Relaxed structures from a DFT study of Se on Si's site at the single Shockley stacking fault (3,1) on (0001) in SiC (P63mc); 4H polytype

They can include metastable forms, forms that only their symmetry keeps from distorting, and reference structures, such as a clean host or a free molecule. Many lattices were held, and may come from another functional. Learned potentials proposed many of the starting structures, and made any amorphous part.

A periodic cell with the fault and a point defect at one site (144 C, 1 Se and 143 Si atoms), relaxed in r2SCAN:
288
Lattice="9.2277 -5.3276 0 0 10.6552 0 -1.538 -0.8879 30.2142" pbc="T T T"
Si 6.157 0 -0.001
Si 9.227 0.004 -0.001
Si 7.688 2.661 -0.001
Si 3.079 5.332 -0.001
Si 6.149 5.328 -0.002
Si 4.617 7.988 -0.001
C 3.278 -0.118 1.831
C 1.538 2.902 1.829
C 9.032 5.214 1.834
C 4.635 -2.688 1.895
C 7.693 -2.664 1.892
C 6.184 -0.005 1.895
C 7.671 2.642 1.895
C 4.612 2.663 1.892
C 6.124 5.323 1.895
C -0.011 5.359 1.895
C 3.089 5.358 1.895
C 1.539 7.994 1.892
Si 7.64 -4.44 2.519
Si 3.104 -1.821 2.519
Si 6.154 -1.776 2.516
Se 1.539 0.888 2.503
Si 4.666 0.887 2.518
Si 7.691 0.89 2.522
Si -0.024 3.599 2.518
Si 3.101 3.598 2.518
Si 6.151 3.551 2.516
Si 1.539 6.218 2.516
Si 4.616 6.216 2.522
Si -0.025 8.835 2.52
C 7.685 -4.439 4.409
C 3.078 -1.781 4.409
C 6.152 -1.776 4.409
C 4.619 0.889 4.409
C 7.69 0.888 4.413
C -0.003 3.556 4.409
C 3.079 3.556 4.409
C 6.153 3.552 4.409
C 1.538 6.215 4.409
C 4.614 6.215 4.413
C -0.002 8.874 4.41
C 1.537 0.887 4.55
Si 6.147 -3.55 5.044
Si 4.616 -0.889 5.041
Si 7.686 -0.885 5.044
Si 6.157 1.778 5.044
Si 1.538 4.441 5.041
Si 4.618 4.443 5.044
Si 7.688 4.439 5.041
Si -0.001 7.098 5.044
Si 3.077 7.098 5.044
Si 1.538 -0.92 5.062
Si -0.027 1.792 5.062
Si 3.103 1.791 5.062
C 6.15 -3.551 6.938
C 1.538 -0.899 6.948
C 4.612 -0.887 6.937
C 7.687 -0.887 6.937
C -0.009 1.781 6.948
C 3.084 1.781 6.947
C 6.153 1.777 6.937
C 1.537 4.438 6.937
C 4.615 4.44 6.937
C 7.691 4.44 6.937
C 0 7.101 6.938
C 3.075 7.101 6.937
Si 7.685 -4.44 7.566
Si 3.078 -1.781 7.566
Si 6.15 -1.776 7.562
Si 1.537 0.887 7.555
Si 4.618 0.888 7.566
Si 7.689 0.888 7.561
Si -0.003 3.556 7.566
Si 3.078 3.555 7.566
Si 6.152 3.552 7.562
Si 1.538 6.214 7.562
Si 4.614 6.215 7.561
Si -0.003 8.875 7.566
C 6.151 -1.776 9.448
C 1.538 0.888 9.445
C 7.689 0.888 9.448
C 6.151 3.551 9.448
C 1.538 6.215 9.448
C 4.613 6.215 9.448
C 7.688 -4.441 9.45
C 3.077 -1.777 9.451
C 4.615 0.887 9.45
C -0.001 3.553 9.451
C 3.075 3.553 9.45
C -0.002 8.878 9.451
Si 4.615 -2.664 10.08
Si 7.689 -2.664 10.079
Si -0.001 0 10.079
Si 3.076 0 10.079
Si 6.152 -0.001 10.08
Si 1.538 2.664 10.079
Si 4.614 2.664 10.079
Si 7.688 2.663 10.08
Si 0 5.329 10.08
Si 3.075 5.329 10.08
Si 6.151 5.327 10.08
Si 1.538 7.991 10.079
C 4.614 -2.664 11.972
C 7.689 -2.664 11.972
C 0 0 11.971
C 3.076 0 11.971
C 6.152 0 11.972
C 1.538 2.664 11.971
C 4.614 2.664 11.972
C 7.689 2.664 11.972
C 0 5.328 11.972
C 3.076 5.328 11.972
C 6.151 5.327 11.972
C 1.538 7.991 11.972
Si 7.689 -4.44 12.595
Si 3.076 -1.776 12.595
Si 6.152 -1.776 12.596
Si 1.538 0.888 12.595
Si 4.614 0.888 12.595
Si 7.69 0.888 12.596
Si 0 3.552 12.595
Si 3.076 3.552 12.595
Si 6.151 3.552 12.596
Si 1.538 6.216 12.596
Si 4.614 6.216 12.596
Si 0 8.879 12.595
C 7.69 -4.439 14.482
C 3.076 -1.775 14.482
C 6.152 -1.775 14.482
C 1.538 0.888 14.482
C 4.614 0.888 14.482
C 7.69 0.888 14.483
C 0 3.552 14.482
C 3.076 3.552 14.482
C 6.152 3.552 14.482
C 1.538 6.216 14.482
C 4.614 6.216 14.483
C 0 8.88 14.482
Si 6.152 -3.551 15.108
Si 1.538 -0.887 15.107
Si 4.614 -0.887 15.107
Si 7.69 -0.888 15.108
Si 0 1.776 15.107
Si 3.076 1.776 15.107
Si 6.152 1.776 15.108
Si 1.538 4.44 15.107
Si 4.614 4.44 15.108
Si 7.69 4.44 15.107
Si 0 7.104 15.108
Si 3.076 7.104 15.108
C 6.152 -3.551 16.994
C 1.538 -0.887 16.994
C 4.614 -0.887 16.994
C 7.69 -0.887 16.994
C 0 1.777 16.994
C 3.076 1.777 16.994
C 6.152 1.777 16.994
C 1.538 4.44 16.994
C 4.614 4.44 16.994
C 7.69 4.441 16.994
C 0.001 7.104 16.994
C 3.076 7.104 16.994
Si 4.614 -2.663 17.624
Si 7.69 -2.663 17.624
Si 0 0.001 17.624
Si 3.076 0.001 17.624
Si 6.152 0.001 17.624
Si 1.538 2.664 17.624
Si 4.614 2.665 17.624
Si 7.69 2.665 17.624
Si 0 5.328 17.624
Si 3.076 5.328 17.624
Si 6.152 5.328 17.624
Si 1.538 7.992 17.624
C 4.614 -2.663 19.515
C 7.69 -2.663 19.515
C 0 0.001 19.516
C 3.076 0.001 19.515
C 6.152 0.001 19.515
C 1.538 2.664 19.515
C 4.614 2.664 19.515
C 7.69 2.665 19.515
C 0 5.328 19.515
C 3.076 5.328 19.515
C 6.152 5.328 19.515
C 1.538 7.992 19.515
Si 6.152 -3.551 20.144
Si 1.538 -0.887 20.144
Si 4.613 -0.887 20.144
Si 7.69 -0.888 20.144
Si 0 1.776 20.145
Si 3.076 1.776 20.144
Si 6.152 1.777 20.144
Si 1.538 4.44 20.144
Si 4.614 4.44 20.144
Si 7.69 4.44 20.145
Si 0 7.104 20.144
Si 3.076 7.104 20.144
C 6.151 -3.552 22.036
C 1.537 -0.888 22.036
C 4.613 -0.887 22.035
C 7.689 -0.889 22.035
C 0 1.776 22.036
C 3.075 1.776 22.036
C 6.152 1.776 22.035
C 1.538 4.439 22.035
C 4.614 4.44 22.035
C 7.689 4.44 22.036
C 0 7.104 22.036
C 3.075 7.104 22.035
Si 4.613 -2.663 22.659
Si 7.689 -2.664 22.661
Si 0 0 22.66
Si 3.075 0 22.661
Si 6.151 0 22.658
Si 1.538 2.664 22.661
Si 4.614 2.664 22.659
Si 7.69 2.664 22.661
Si 0 5.327 22.659
Si 3.076 5.328 22.659
Si 6.152 5.328 22.661
Si 1.537 7.992 22.661
C 4.613 -2.664 24.544
C 7.689 -2.665 24.547
C 0 0 24.546
C 3.075 0 24.547
C 6.152 0 24.543
C 1.538 2.663 24.547
C 4.614 2.664 24.544
C 7.69 2.664 24.548
C 0 5.327 24.544
C 3.076 5.328 24.543
C 6.152 5.328 24.547
C 1.537 7.991 24.547
Si 7.691 -4.441 25.18
Si 3.076 -1.776 25.177
Si 6.15 -1.775 25.174
Si 1.536 0.887 25.18
Si 4.615 0.889 25.174
Si 7.69 0.886 25.175
Si 0 3.552 25.177
Si 3.078 3.552 25.174
Si 6.152 3.552 25.177
Si 1.538 6.214 25.175
Si 4.613 6.217 25.175
Si 0 8.881 25.18
C 7.692 -4.441 27.075
C 3.075 -1.775 27.069
C 6.148 -1.774 27.065
C 1.537 0.887 27.075
C 4.617 0.891 27.065
C 7.691 0.884 27.066
C 0 3.551 27.069
C 3.08 3.553 27.065
C 6.153 3.552 27.069
C 1.538 6.212 27.066
C 4.611 6.218 27.066
C 0 8.882 27.076
Si 4.613 -2.663 27.694
Si 7.684 -2.661 27.688
Si 0.001 0 27.71
Si 3.082 0.004 27.688
Si 6.152 0 27.692
Si 1.544 2.667 27.688
Si 4.616 2.665 27.694
Si 7.691 2.658 27.689
Si 0.001 5.326 27.694
Si 3.076 5.328 27.692
Si 6.147 5.331 27.689
Si 1.538 7.985 27.688
C 4.613 -2.662 29.583
C 7.679 -2.655 29.569
C 0.001 0.001 29.629
C 3.089 0.006 29.569
C 6.153 0.001 29.578
C 1.55 2.672 29.569
C 4.617 2.666 29.583
C 7.69 2.651 29.57
C 0.001 5.325 29.583
C 3.077 5.328 29.578
C 6.141 5.334 29.57
C 1.54 7.978 29.569
Si 6.152 -3.551 30.207
Si 1.575 -0.908 30.19
Si 0.001 1.819 30.19
Si 3.077 1.777 30.206
Si 7.657 4.42 30.191
Si 0.001 7.103 30.207

A periodic cell with the fault and a point defect at one site (144 C, 1 Se and 143 Si atoms), relaxed in r2SCAN:
288
Lattice="9.2277 -5.3276 0 0 10.6552 0 -1.538 -0.8879 30.2142" pbc="T T T"
Si 7.684 2.657 0
Si 6.143 5.327 0
C 8.845 5.107 1.722
C 4.605 -2.665 1.891
C 7.685 -2.68 1.885
C 3.199 -0.026 1.881
C 6.16 -0.025 1.894
C 7.649 2.589 1.895
C 4.613 2.664 1.894
C 1.577 2.784 1.881
C -0.006 5.321 1.891
C 3.058 5.348 1.894
C 6.066 5.331 1.895
C 1.521 7.996 1.885
Si 7.622 -4.475 2.484
Si 3.071 -1.803 2.521
Si 6.147 -1.788 2.514
Se 1.578 0.912 2.547
Si 4.671 0.903 2.531
Si 7.679 0.854 2.52
Si -0.027 3.562 2.521
Si 3.117 3.595 2.531
Si 6.152 3.552 2.508
Si 1.524 6.218 2.514
Si 4.579 6.224 2.52
Si -0.065 8.838 2.484
C 7.699 -4.439 4.393
C 3.081 -1.77 4.407
C 6.158 -1.775 4.406
C 4.636 0.896 4.417
C 7.7 0.884 4.411
C 0.007 3.554 4.407
C 3.094 3.568 4.417
C 6.161 3.557 4.406
C 1.542 6.221 4.406
C 4.616 6.226 4.411
C 0.005 8.887 4.393
C 1.597 0.922 4.541
Si 6.16 -3.549 5.035
Si 4.626 -0.883 5.041
Si 7.694 -0.885 5.043
Si 6.173 1.783 5.044
Si 1.548 4.448 5.041
Si 7.699 4.445 5.032
Si 4.631 4.455 5.044
Si 0.006 7.109 5.035
Si 3.081 7.106 5.043
Si 1.545 -0.908 5.052
Si -0.014 1.792 5.052
Si 3.135 1.81 5.081
C 6.161 -3.547 6.931
C 1.546 -0.884 6.938
C 4.622 -0.882 6.935
C 7.698 -0.885 6.935
C 0.007 1.781 6.938
C 6.166 1.782 6.937
C 1.548 4.443 6.935
C 4.627 4.449 6.937
C 7.699 4.445 6.931
C 0.009 7.109 6.931
C 3.083 7.109 6.935
C 3.104 1.792 6.96
Si 7.696 -4.437 7.559
Si 3.086 -1.772 7.561
Si 6.16 -1.772 7.558
Si 1.553 0.896 7.557
Si 4.633 0.894 7.569
Si 7.701 0.892 7.558
Si 0.008 3.558 7.561
Si 3.09 3.565 7.569
Si 6.163 3.558 7.559
Si 1.546 6.221 7.558
Si 4.624 6.223 7.558
Si 0.005 8.883 7.559
C 7.697 -4.436 9.445
C 3.083 -1.772 9.446
C 6.159 -1.772 9.445
C 1.546 0.892 9.444
C 7.698 0.891 9.445
C 0.008 3.555 9.446
C 6.16 3.556 9.445
C 1.545 6.22 9.445
C 4.621 6.221 9.445
C 0.007 8.883 9.445
C 4.625 0.89 9.452
C 3.084 3.56 9.452
Si 4.622 -2.66 10.077
Si 7.697 -2.661 10.076
Si 0.007 0.004 10.075
Si 3.084 0.004 10.077
Si 6.161 0.002 10.079
Si 1.546 2.668 10.077
Si 4.622 2.668 10.078
Si 7.697 2.667 10.076
Si 0.008 5.332 10.077
Si 3.083 5.334 10.079
Si 6.159 5.331 10.076
Si 1.545 7.995 10.076
C 4.619 -2.661 11.969
C 7.695 -2.662 11.968
C 0.005 0.002 11.968
C 3.081 0.002 11.969
C 6.158 0.002 11.97
C 1.543 2.666 11.969
C 4.619 2.666 11.97
C 7.695 2.666 11.968
C 0.005 5.33 11.969
C 3.081 5.331 11.97
C 6.157 5.33 11.968
C 1.543 7.994 11.968
Si 7.694 -4.438 12.592
Si 3.08 -1.774 12.593
Si 6.157 -1.774 12.593
Si 1.543 0.89 12.592
Si 4.619 0.89 12.593
Si 7.695 0.89 12.593
Si 0.005 3.554 12.592
Si 3.081 3.554 12.593
Si 6.157 3.554 12.593
Si 1.543 6.218 12.593
Si 4.619 6.218 12.593
Si 0.005 8.882 12.592
C 7.693 -4.439 14.479
C 3.079 -1.775 14.479
C 6.155 -1.775 14.479
C 1.541 0.889 14.479
C 4.617 0.889 14.479
C 7.693 0.889 14.479
C 0.003 3.553 14.479
C 3.079 3.553 14.479
C 6.155 3.553 14.479
C 1.541 6.217 14.479
C 4.617 6.217 14.479
C 0.003 8.881 14.479
Si 6.154 -3.551 15.105
Si 1.54 -0.887 15.104
Si 4.616 -0.887 15.104
Si 7.692 -0.887 15.105
Si 0.002 1.777 15.104
Si 3.078 1.777 15.104
Si 6.154 1.777 15.105
Si 1.54 4.441 15.104
Si 4.616 4.441 15.105
Si 7.692 4.441 15.105
Si 0.002 7.105 15.105
Si 3.078 7.104 15.105
C 6.152 -3.552 16.991
C 1.538 -0.888 16.99
C 4.614 -0.888 16.99
C 7.69 -0.888 16.991
C 0 1.776 16.99
C 3.076 1.776 16.99
C 6.152 1.776 16.991
C 1.538 4.44 16.99
C 4.614 4.44 16.991
C 7.69 4.44 16.991
C 0 7.104 16.991
C 3.076 7.103 16.991
Si 4.614 -2.664 17.621
Si 7.69 -2.664 17.621
Si 0 0 17.621
Si 3.076 0 17.621
Si 6.152 0 17.621
Si 1.538 2.663 17.621
Si 4.614 2.663 17.621
Si 7.69 2.664 17.621
Si 0 5.327 17.621
Si 3.076 5.327 17.621
Si 6.152 5.327 17.621
Si 1.538 7.991 17.621
C 4.611 -2.665 19.512
C 7.687 -2.665 19.512
C -0.003 -0.002 19.512
C 3.073 -0.002 19.511
C 6.149 -0.002 19.512
C 1.535 2.662 19.511
C 4.611 2.662 19.512
C 7.687 2.662 19.512
C -0.003 5.326 19.512
C 3.073 5.326 19.512
C 6.149 5.326 19.512
C 1.535 7.99 19.512
Si 6.148 -3.553 20.141
Si 1.534 -0.89 20.141
Si 4.61 -0.89 20.14
Si 7.686 -0.89 20.141
Si -0.003 1.774 20.141
Si 3.072 1.774 20.141
Si 6.148 1.774 20.141
Si 1.534 4.437 20.14
Si 4.61 4.438 20.141
Si 7.686 4.438 20.141
Si -0.003 7.102 20.141
Si 3.072 7.102 20.141
C 6.146 -3.554 22.032
C 1.532 -0.891 22.033
C 4.607 -0.89 22.031
C 7.683 -0.891 22.032
C -0.006 1.773 22.033
C 3.07 1.773 22.032
C 6.146 1.773 22.032
C 1.532 4.435 22.031
C 4.608 4.437 22.032
C 7.684 4.437 22.032
C -0.006 7.1 22.032
C 3.069 7.1 22.032
Si 4.607 -2.666 22.656
Si 7.684 -2.667 22.657
Si -0.006 -0.003 22.657
Si 3.069 -0.003 22.658
Si 6.144 -0.004 22.655
Si 1.532 2.66 22.658
Si 4.607 2.661 22.656
Si 7.684 2.661 22.657
Si -0.006 5.324 22.656
Si 3.069 5.324 22.655
Si 6.146 5.325 22.657
Si 1.532 7.988 22.657
C 4.605 -2.666 24.54
C 7.683 -2.668 24.544
C -0.007 -0.003 24.543
C 3.068 -0.003 24.545
C 6.143 -0.005 24.54
C 1.531 2.659 24.545
C 4.606 2.66 24.541
C 7.683 2.659 24.542
C -0.006 5.322 24.54
C 3.066 5.323 24.54
C 6.144 5.325 24.542
C 1.53 7.988 24.544
Si 7.684 -4.444 25.175
Si 3.068 -1.779 25.175
Si 6.144 -1.781 25.173
Si 1.529 0.883 25.178
Si 4.607 0.885 25.174
Si 7.682 0.88 25.168
Si -0.007 3.548 25.175
Si 3.069 3.548 25.174
Si 6.143 3.548 25.171
Si 1.529 6.212 25.173
Si 4.602 6.214 25.168
Si -0.007 8.877 25.175
C 7.682 -4.444 27.068
C 3.067 -1.777 27.068
C 6.143 -1.782 27.067
C 1.527 0.882 27.074
C 4.607 0.885 27.067
C 7.68 0.874 27.054
C -0.007 3.546 27.068
C 3.07 3.549 27.067
C 6.144 3.548 27.06
C 1.527 6.212 27.067
C 4.596 6.216 27.054
C -0.009 8.876 27.068
Si 4.604 -2.669 27.69
Si 7.681 -2.669 27.689
Si -0.014 -0.007 27.704
Si 3.071 -0.001 27.69
Si 6.144 -0.007 27.69
Si 7.681 2.646 27.675
Si 1.534 2.661 27.69
Si 4.609 2.662 27.693
Si -0.01 5.323 27.69
Si 3.065 5.325 27.69
Si 6.131 5.331 27.675
Si 1.528 7.988 27.69
C 7.682 2.628 29.539
C 6.117 5.34 29.539
C 4.603 -2.668 29.58
C 7.683 -2.667 29.581
C -0.026 -0.015 29.617
C 3.073 0 29.579
C 6.142 -0.01 29.576
C 1.536 2.662 29.579
C 4.61 2.662 29.582
C -0.009 5.321 29.579
C 3.062 5.325 29.577
C 1.532 7.988 29.581
Si 6.143 -3.562 30.199
Si 1.538 -0.892 30.188
Si 4.609 -0.896 30.21
Si 7.68 -0.891 30.207
Si -0.004 1.779 30.188
Si 3.074 1.776 30.209
Si 1.528 4.441 30.21
Si 7.6 4.389 30.185
Si -0.014 7.102 30.199
Si 3.068 7.098 30.207

A periodic cell with the fault and a point defect at one site (144 C, 1 Se and 143 Si atoms), relaxed in r2SCAN:
288
Lattice="9.2277 -5.3276 0 0 10.6552 0 -1.538 -0.8879 30.2142" pbc="T T T"
Si 6.159 0.001 0
Si 4.618 7.986 0
C 3.456 -0.22 1.723
C 9.103 -5.352 1.881
C 4.652 -2.738 1.895
C 7.688 -2.662 1.894
C 6.235 0.005 1.895
C 4.616 2.649 1.885
C 7.697 2.665 1.891
C 1.497 2.787 1.88
C 0.016 5.35 1.893
C 3.08 5.323 1.891
C 6.142 5.304 1.893
C 1.552 7.997 1.885
Si 7.63 -4.424 2.531
Si 3.138 -1.816 2.484
Si 6.15 -1.774 2.507
Se 1.496 0.914 2.547
Si 4.68 0.855 2.484
Si 7.723 0.898 2.519
Si 6.155 3.541 2.513
Si -0.043 3.597 2.531
Si 3.1 3.564 2.521
Si 1.549 6.219 2.513
Si 4.623 6.183 2.52
Si 0.003 8.853 2.521
C 7.664 -4.43 4.416
C 3.068 -1.767 4.392
C 6.14 -1.769 4.405
C 4.602 0.89 4.392
C 7.685 0.9 4.411
C -0.021 3.569 4.416
C 3.066 3.555 4.406
C 6.143 3.555 4.405
C 1.531 6.222 4.405
C 4.601 6.213 4.411
C -0.008 8.886 4.406
C 1.477 0.923 4.541
Si 6.127 -3.543 5.043
Si 4.602 -0.881 5.031
Si 7.67 -0.871 5.043
Si 6.141 1.78 5.034
Si 1.525 4.449 5.04
Si 4.607 4.444 5.042
Si 7.675 4.446 5.04
Si -0.007 7.107 5.042
Si 3.067 7.11 5.034
Si 1.528 -0.907 5.052
Si -0.062 1.811 5.081
Si 3.087 1.793 5.052
C 6.134 -3.544 6.936
C 1.527 -0.883 6.937
C 4.601 -0.881 6.93
C 7.674 -0.877 6.936
C 3.065 1.782 6.937
C 6.139 1.783 6.93
C 1.525 4.445 6.934
C 4.602 4.444 6.934
C 7.678 4.447 6.934
C -0.011 7.111 6.934
C 3.063 7.11 6.931
C -0.032 1.793 6.959
Si 7.667 -4.433 7.569
Si 3.067 -1.771 7.559
Si 6.137 -1.768 7.559
Si 1.52 0.898 7.556
Si 4.605 0.892 7.559
Si 7.676 0.897 7.557
Si -0.018 3.567 7.569
Si 3.064 3.56 7.56
Si 6.14 3.557 7.558
Si 1.527 6.223 7.558
Si 4.599 6.222 7.557
Si -0.013 8.885 7.56
C 3.066 -1.77 9.444
C 6.141 -1.77 9.445
C 1.527 0.894 9.443
C 4.604 0.893 9.444
C 7.679 0.895 9.444
C 3.065 3.557 9.445
C 6.141 3.557 9.444
C 1.528 6.221 9.444
C 4.602 6.22 9.445
C -0.01 8.885 9.445
C 7.675 -4.436 9.451
C -0.011 3.562 9.451
Si 4.604 -2.659 10.076
Si 7.679 -2.658 10.078
Si -0.011 0.005 10.077
Si 3.066 0.005 10.075
Si 6.142 0.005 10.076
Si 1.527 2.67 10.077
Si 4.604 2.668 10.075
Si 7.679 2.67 10.076
Si -0.01 5.336 10.079
Si 3.065 5.333 10.076
Si 6.139 5.331 10.078
Si 1.529 7.997 10.075
C 4.606 -2.66 11.968
C 7.682 -2.659 11.969
C -0.007 0.005 11.968
C 3.068 0.004 11.967
C 6.145 0.004 11.968
C 1.53 2.668 11.968
C 4.606 2.668 11.968
C 7.682 2.669 11.968
C -0.008 5.333 11.97
C 3.068 5.332 11.968
C 6.143 5.331 11.97
C 1.531 7.996 11.968
Si 7.682 -4.436 12.593
Si 3.069 -1.772 12.592
Si 6.144 -1.772 12.593
Si 1.531 0.892 12.593
Si 4.607 0.892 12.592
Si 7.682 0.893 12.593
Si -0.007 3.556 12.593
Si 3.069 3.556 12.592
Si 6.144 3.556 12.593
Si 1.531 6.22 12.593
Si 4.606 6.219 12.593
Si -0.007 8.884 12.592
C 7.685 -4.437 14.479
C 3.071 -1.773 14.479
C 6.147 -1.773 14.479
C 1.533 0.891 14.479
C 4.609 0.891 14.479
C 7.685 0.891 14.479
C -0.005 3.555 14.479
C 3.071 3.555 14.479
C 6.147 3.554 14.479
C 1.534 6.219 14.479
C 4.609 6.219 14.479
C -0.004 8.882 14.479
Si 6.147 -3.549 15.104
Si 1.534 -0.885 15.105
Si 4.61 -0.885 15.105
Si 7.685 -0.885 15.105
Si -0.004 1.779 15.104
Si 3.072 1.779 15.104
Si 6.147 1.779 15.105
Si 1.534 4.442 15.104
Si 4.61 4.442 15.105
Si 7.686 4.442 15.104
Si -0.004 7.106 15.105
Si 3.072 7.106 15.105
C 6.15 -3.55 16.99
C 1.536 -0.886 16.991
C 4.612 -0.886 16.991
C 7.688 -0.886 16.991
C -0.002 1.778 16.991
C 3.074 1.777 16.99
C 6.15 1.778 16.991
C 1.536 4.441 16.991
C 4.612 4.441 16.991
C 7.688 4.441 16.99
C -0.002 7.105 16.991
C 3.074 7.105 16.991
Si 4.612 -2.662 17.621
Si 7.688 -2.663 17.621
Si -0.002 0.002 17.621
Si 3.074 0.002 17.621
Si 6.15 0.001 17.621
Si 1.536 2.665 17.621
Si 4.612 2.665 17.621
Si 7.688 2.665 17.621
Si -0.002 5.329 17.621
Si 3.074 5.329 17.621
Si 6.15 5.329 17.621
Si 1.536 7.993 17.621
C 4.614 -2.663 19.512
C 7.69 -2.664 19.512
C 0 0 19.512
C 3.076 0 19.512
C 6.152 0 19.512
C 1.538 2.664 19.512
C 4.614 2.664 19.512
C 7.69 2.664 19.512
C 0 5.328 19.512
C 3.076 5.328 19.512
C 6.152 5.328 19.512
C 1.538 7.992 19.512
Si 6.152 -3.552 20.141
Si 1.538 -0.888 20.142
Si 4.614 -0.888 20.141
Si 7.69 -0.888 20.141
Si 0 1.776 20.141
Si 3.076 1.776 20.141
Si 6.152 1.776 20.141
Si 1.538 4.44 20.141
Si 4.614 4.44 20.141
Si 7.69 4.44 20.142
Si 0 7.104 20.141
Si 3.076 7.104 20.141
C 6.154 -3.553 22.033
C 1.539 -0.889 22.033
C 4.616 -0.889 22.032
C 7.692 -0.89 22.031
C 0.002 1.775 22.033
C 3.078 1.775 22.032
C 6.154 1.775 22.032
C 1.54 4.439 22.032
C 4.617 4.439 22.031
C 7.691 4.439 22.033
C 0.001 7.102 22.033
C 3.078 7.103 22.032
Si 4.616 -2.665 22.656
Si 7.692 -2.665 22.658
Si 0.002 -0.001 22.657
Si 3.078 -0.001 22.657
Si 6.155 -0.002 22.656
Si 1.54 2.663 22.657
Si 4.616 2.664 22.656
Si 7.692 2.663 22.657
Si 0.001 5.326 22.656
Si 3.079 5.326 22.656
Si 6.154 5.327 22.658
Si 1.54 7.99 22.657
C 4.619 -2.666 24.541
C 7.694 -2.666 24.545
C 0.004 -0.001 24.543
C 3.08 0 24.542
C 6.158 -0.002 24.54
C 1.542 2.662 24.544
C 4.619 2.664 24.54
C 7.694 2.663 24.544
C 0.003 5.324 24.541
C 3.082 5.324 24.54
C 6.157 5.327 24.545
C 1.541 7.989 24.542
Si 7.696 -4.442 25.178
Si 3.081 -1.778 25.171
Si 6.156 -1.777 25.174
Si 1.541 0.886 25.175
Si 4.622 0.888 25.168
Si 7.695 0.886 25.173
Si 0.004 3.55 25.175
Si 3.081 3.549 25.173
Si 6.156 3.551 25.175
Si 1.543 6.209 25.168
Si 4.618 6.215 25.174
Si 0.004 8.879 25.175
C 7.699 -4.444 27.075
C 3.082 -1.778 27.061
C 6.156 -1.777 27.067
C 1.543 0.885 27.068
C 4.63 0.89 27.054
C 7.699 0.886 27.067
C 0.004 3.548 27.068
C 3.083 3.547 27.067
C 6.158 3.552 27.068
C 1.545 6.203 27.054
C 4.618 6.215 27.067
C 0.006 8.878 27.068
Si 4.616 -2.664 27.693
Si 7.692 -2.665 27.69
Si 0.011 -0.005 27.704
Si 3.094 0.005 27.675
Si 6.16 -0.001 27.69
Si 1.544 2.66 27.69
Si 4.622 2.66 27.69
Si 7.697 2.662 27.69
Si 0.008 5.324 27.69
Si 3.082 5.323 27.69
Si 6.155 5.328 27.69
Si 1.544 7.975 27.675
C 3.109 0.014 29.539
C 1.544 7.957 29.539
C 4.617 -2.664 29.582
C 7.69 -2.664 29.579
C 0.025 -0.013 29.617
C 6.164 -0.001 29.576
C 1.544 2.663 29.581
C 4.623 2.662 29.579
C 7.695 2.662 29.581
C 0.008 5.323 29.579
C 3.084 5.32 29.577
C 6.154 5.329 29.579
Si 6.152 -3.55 30.208
Si 1.626 -0.938 30.185
Si 0.003 1.781 30.188
Si 3.083 1.767 30.199
Si 6.158 1.772 30.207
Si -1.53 4.443 30.21
Si 1.546 4.438 30.207
Si 4.617 4.434 30.21
Si 7.688 4.437 30.188
Si 0.012 7.104 30.199
